Relaxed crystal structures

SrTi2SnO6 (I4mm), relaxed in r2SCAN:
{"group": "I4mm", "cell": {"a": 5.441, "c": 8.615}, "sites": [["Sn", "2a", 0, 0, -0.02], ["Sr", "2a", 0, 0, 0.5165], ["Ti", "4b", 0, 0.5, 0.2726], ["O", "4b", 0, 0.5, 0.0699], ["O", "8c", 0.257, 0.257, 0.321]]}

Pb4Ti3VO12 (I4mm), relaxed in r2SCAN:
{"group": "I4mm", "cell": {"a": 7.649, "c": 9.122}, "sites": [["Pb", "8c", 0.2535, 0.2535, 0], ["V", "2a", 0, 0, 0.2736], ["Ti", "2a", 0, 0, 0.7771], ["Ti", "4b", 0, 0.5, 0.2776], ["O", "2a", 0, 0, 0.0926], ["O", "2a", 0, 0, 0.5862], ["O", "4b", 0, 0.5, 0.0874], ["O", "8d", 0.2481, 0, 0.3313], ["O", "8d", 0.2495, 0, 0.8312]]}

Pb3HgTi4O12 (I4mm), relaxed in r2SCAN:
{"group": "I4mm", "cell": {"a": 7.613, "c": 8.88}, "sites": [["Hg", "2a", 0, 0, -0.0085], ["Pb", "2a", 0, 0, 0.5061], ["Pb", "4b", 0, 0.5, 0.0038], ["Ti", "8c", 0.2466, 0.2466, 0.2703], ["O", "8c", 0.2175, 0.2175, 0.0745], ["O", "8d", 0.2573, 0, 0.7976], ["O", "8d", 0.2468, 0, 0.3407]]}

Pb4Ti3GeO12 (I4mm), relaxed in r2SCAN:
{"group": "I4mm", "cell": {"a": 7.563, "c": 9.234}, "sites": [["Pb", "8c", 0.2498, 0.2498, 0], ["Ge", "2a", 0, 0, 0.2669], ["Ti", "2a", 0, 0, 0.7773], ["Ti", "4b", 0, 0.5, 0.2712], ["O", "2a", 0, 0, 0.0768], ["O", "2a", 0, 0, 0.5903], ["O", "4b", 0, 0.5, 0.083], ["O", "8d", 0.2422, 0, 0.3217], ["O", "8d", 0.2526, 0, 0.8291]]}

Pb15Ti16SnO48 (P4mm), relaxed in r2SCAN:
{"group": "P4mm", "cell": {"a": 15.348, "c": 4.512}, "sites": [["Sn", "1a", 0, 0, -0.0558], ["Pb", "4e", 0.2489, 0, 0.002], ["Pb", "2c", 0.5, 0, -0.0001], ["Pb", "4d", 0.25, 0.25, 0.0018], ["Pb", "4f", 0.2501, 0.5, -0.0008], ["Pb", "1b", 0.5, 0.5, -0.0004], ["Ti", "4d", 0.126, 0.126, 0.5463], ["Ti", "4d", 0.3749, 0.3749, 0.5487], ["Ti", "8g", 0.1248, 0.3751, 0.5488], ["O", "4d", 0.1282, 0.1282, 0.1626], ["O", "4d", 0.3751, 0.3751, 0.1629], ["O", "8g", 0.1249, 0.3748, 0.163], ["O", "4e", 0.123, 0, 0.6589], ["O", "4e", 0.375, 0, 0.6533], ["O", "4f", 0.1249, 0.5, 0.6527], ["O", "4f", 0.3749, 0.5, 0.6529], ["O", "8g", 0.1244, 0.2499, 0.6526], ["O", "8g", 0.3749, 0.2498, 0.652]]}

BaPb14Ti16SnO48 (P4mm), relaxed in r2SCAN:
{"group": "P4mm", "cell": {"a": 7.691, "c": 17.967}, "sites": [["Sn", "1a", 0, 0, -0.0107], ["Pb", "1a", 0, 0, 0.2466], ["Ba", "1a", 0, 0, 0.5161], ["Pb", "1a", 0, 0, 0.7519], ["Pb", "1b", 0.5, 0.5, 0.004], ["Pb", "1b", 0.5, 0.5, 0.2488], ["Pb", "1b", 0.5, 0.5, 0.4962], ["Pb", "1b", 0.5, 0.5, 0.7533], ["Pb", "2c", 0.5, 0, 0.0027], ["Pb", "2c", 0.5, 0, 0.2484], ["Pb", "2c", 0.5, 0, 0.4955], ["Pb", "2c", 0.5, 0, 0.7518], ["Ti", "4d", 0.2502, 0.2502, 0.1355], ["Ti", "4d", 0.2482, 0.2482, 0.3843], ["Ti", "4d", 0.252, 0.252, 0.6398], ["Ti", "4d", 0.2513, 0.2513, 0.8889], ["O", "4d", 0.2582, 0.2582, 0.0385], ["O", "4d", 0.2493, 0.2493, 0.2874], ["O", "4d", 0.2501, 0.2501, 0.5432], ["O", "4d", 0.2474, 0.2474, 0.7919], ["O", "4e", 0.2519, 0, 0.1603], ["O", "4e", 0.254, 0, 0.4096], ["O", "4e", 0.2484, 0, 0.6632], ["O", "4e", 0.2441, 0, 0.9164], ["O", "4f", 0.2507, 0.5, 0.1617], ["O", "4f", 0.2514, 0.5, 0.4114], ["O", "4f", 0.2505, 0.5, 0.6667], ["O", "4f", 0.2467, 0.5, 0.9117]]}

PbTiO3 (R-3c), relaxed in r2SCAN:
{"group": "R-3c", "cell": {"a": 5.567, "c": 13.618}, "sites": [["Pb", "6a", 0, 0, 0.25], ["Ti", "6b", 0, 0, 0], ["O", "18e", 0.4816, 0, 0.25]]}

BaPb14Ti16SnO48 (Pmm2), relaxed in r2SCAN:
{"group": "Pmm2", "cell": {"a": 7.686, "b": 7.689, "c": 18.014}, "sites": [["Ba", "1a", 0, 0, 0], ["Pb", "1a", 0, 0, 0.2334], ["Pb", "1a", 0, 0, 0.4828], ["Pb", "1a", 0, 0, 0.7311], ["Pb", "1b", 0, 0.5, 0.2342], ["Pb", "1b", 0, 0.5, 0.4822], ["Pb", "1b", 0, 0.5, 0.7313], ["Pb", "1b", 0, 0.5, 0.9824], ["Pb", "1c", 0.5, 0, 0.2317], ["Pb", "1c", 0.5, 0, 0.4828], ["Pb", "1c", 0.5, 0, 0.7315], ["Pb", "1d", 0.5, 0.5, 0.2355], ["Pb", "1d", 0.5, 0.5, 0.4824], ["Pb", "1d", 0.5, 0.5, 0.7317], ["Pb", "1d", 0.5, 0.5, 0.9817], ["Ti", "4i", 0.247, 0.2505, 0.8679], ["Ti", "4i", 0.2501, 0.2494, 0.3703], ["Ti", "4i", 0.2501, 0.2501, 0.6191], ["Ti", "4i", 0.2517, 0.2529, 0.1214], ["Sn", "1c", 0.5, 0, 0.967], ["O", "2e", 0.2456, 0, 0.1437], ["O", "2e", 0.2501, 0, 0.3964], ["O", "2e", 0.2498, 0, 0.6444], ["O", "2e", 0.2597, 0, 0.8947], ["O", "2f", 0.2501, 0.5, 0.1496], ["O", "2f", 0.2501, 0.5, 0.3952], ["O", "2f", 0.2499, 0.5, 0.6449], ["O", "2f", 0.2545, 0.5, 0.893], ["O", "2g", 0, 0.2499, 0.1465], ["O", "2g", 0, 0.2497, 0.3957], ["O", "2g", 0, 0.2501, 0.6449], ["O", "2g", 0, 0.2515, 0.8912], ["O", "2h", 0.5, 0.2463, 0.8971], ["O", "2h", 0.5, 0.2497, 0.3959], ["O", "2h", 0.5, 0.2502, 0.6444], ["O", "2h", 0.5, 0.2517, 0.1473], ["O", "4i", 0.2412, 0.2603, 0.0251], ["O", "4i", 0.2497, 0.2507, 0.5224], ["O", "4i", 0.2506, 0.2474, 0.2736], ["O", "4i", 0.2517, 0.249, 0.7713]]}
